Relaxed crystal structures

Lu2TeS2 (Immm), relaxed in r2SCAN:
{"group": "Immm", "cell": {"a": 4.081, "b": 5.255, "c": 13.135}, "sites": [["Lu", "4i", 0, 0, 0.1677], ["Te", "2b", 0, 0.5, 0.5], ["S", "4j", 0.5, 0, 0.2992]]}

CsLuS2 (P-3m1), relaxed in r2SCAN:
{"group": "P-3m1", "cell": {"a": 3.979, "c": 8.181}, "sites": [["Lu", "1a", 0, 0, 0], ["Cs", "1b", 0, 0, 0.5], ["S", "2d", "1/3", "2/3", 0.1777]]}

Lu2TeS2 (R-3m), relaxed in r2SCAN:
{"group": "R-3m", "cell": {"a": 4.058, "c": 29.429}, "sites": [["Te", "3a", 0, 0, 0], ["Lu", "6c", 0, 0, 0.404], ["S", "6c", 0, 0, 0.225]]}

BaLu2S4 (P2/m), relaxed in r2SCAN:
{"group": "P2/m", "cell": {"a": 6.639, "b": 3.984, "c": 7.655, "beta": 106.57}, "sites": [["Lu", "1a", 0, 0, 0], ["Lu", "1e", 0.5, 0.5, 0], ["Ba", "1f", 0, 0.5, 0.5], ["S", "2m", 0.7307, 0, 0.2043], ["S", "2n", 0.2301, 0.5, 0.1971]]}
